Relaxed surfaces of OLi2Na4 (P-3m1)

Miller indices refer to the conventional cell with roughly a = 3.3 Å, c = 15.5 Å. A slab's termination, or an adsorbate's site, needn't be the most stable one. Unless it was free, the lattice is the bulk crystal's, which may come from another functional.

A (0001) slab (2 Li, 4 Na and 1 O atoms), relaxed in r2SCAN with the first atom held:
7
Lattice="3.3717 0 0 -1.6858 2.9199 0 0 0 28.2099" pbc="T T F"
Na 1.686 0.973 14.504
Li 1.686 0.973 7.424
O 0 0 8.015
Li 0 1.947 8.615
Na 0 0 11.374
Na 0 1.947 17.678
Na 0 0 20.805

A (0001) slab (4 Li, 8 Na and 2 O atoms), relaxed in r2SCAN with the first 4 atoms held:
14
Lattice="3.3717 0 0 0 5.8399 0 0 0 30.9893" pbc="T T F"
Na 0 0 14.152
Na 1.686 2.92 14.152
Na 1.686 0.973 17.284
Na 0 3.893 17.284
Na 0 5.821 7.584
Li 0 3.725 9.643
Li 1.686 1.083 9.693
O 0 5.825 9.969
O 1.686 2.898 10.319
Li 1.686 4.857 10.744
Li 0 1.961 11.037
Na 0 1.962 20.191
Na 1.686 4.883 21.142
Na 1.686 1.969 23.378

A (11-22) slab (14 Li, 28 Na and 7 O atoms), relaxed in r2SCAN with the first 19 atoms held:
49
Lattice="5.8399 0 0 0 16.5171 0 0 0 26.0982" pbc="T T F"
Na 0.973 5.334 11.076
Li 3.893 14.562 11.278
O 0 15.141 11.399
Li 1.947 15.72 11.52
Na 4.867 8.431 11.722
Na 0 1.924 12.087
Na 2.92 11.497 12.361
Na 3.893 4.99 12.726
Li 0.973 14.218 12.928
O 2.92 14.797 13.049
Li 4.867 15.376 13.17
Na 1.947 8.087 13.372
Na 2.92 1.579 13.737
Na 0 11.152 14.011
Na 0.973 4.645 14.377
Li 3.893 13.873 14.579
O 0 14.452 14.699
Li 1.947 15.032 14.82
Na 4.867 7.742 15.022
Na 0.469 13.98 6.921
Na 5.073 0.879 7.38
Na 5.426 8.698 7.383
Na 1.245 3.968 7.478
Na 2.92 11.435 7.789
O 5.78 15.527 8.455
Li 4.018 14.762 8.581
Li 1.676 16.274 8.744
Na 4.171 5.627 8.865
Na 2.18 8.402 9.618
Li 0.873 14.533 9.863
O 2.901 15.438 9.888
Na 5.787 11.285 9.997
Na 3.03 2.484 10.076
Li 4.951 16.131 10.076
Na 2.81 10.592 16.022
Li 0.889 13.462 16.023
Na 0.053 1.791 16.102
O 2.939 14.155 16.21
Li 4.967 15.06 16.235
Na 3.66 4.674 16.48
Na 1.669 7.449 17.233
Li 4.163 13.319 17.355
Li 1.822 14.831 17.517
O 0.06 14.066 17.643
Na 2.919 1.641 18.309
Na 4.595 9.108 18.62
Na 0.413 4.378 18.715
Na 0.767 12.197 18.718
Na 5.371 15.613 19.178

A (01-12) slab (8 Li, 16 Na and 4 O atoms), relaxed in r2SCAN with the first 12 atoms held:
28
Lattice="3.3717 0 0 0 17.1916 0 0 0 25.3491" pbc="T T F"
Li 0 0.105 10.587
Na 1.686 7.769 10.923
O 1.686 0.992 11.301
Na 1.686 11.406 11.68
Li 0 1.879 12.016
Na 1.686 15.013 12.446
Na 0 5.154 12.903
Li 1.686 1.097 13.333
Na 0 8.761 13.67
O 0 1.984 14.048
Na 0 12.398 14.426
Li 1.686 2.871 14.762
Na 0 2.39 7.282
Na 0 6.578 7.317
Li 1.686 16.924 8.241
Na 0 10.037 8.512
O 0 0.588 8.676
Na 0 13.63 9.306
Li 1.686 1.448 9.566
Na 1.686 4.644 9.751
Na 0 15.523 15.599
Li 0 1.528 15.783
Na 1.686 6.537 16.043
O 1.686 2.388 16.673
Na 1.686 10.13 16.837
Li 0 3.244 17.108
Na 1.686 13.589 18.032
Na 1.686 0.586 18.068
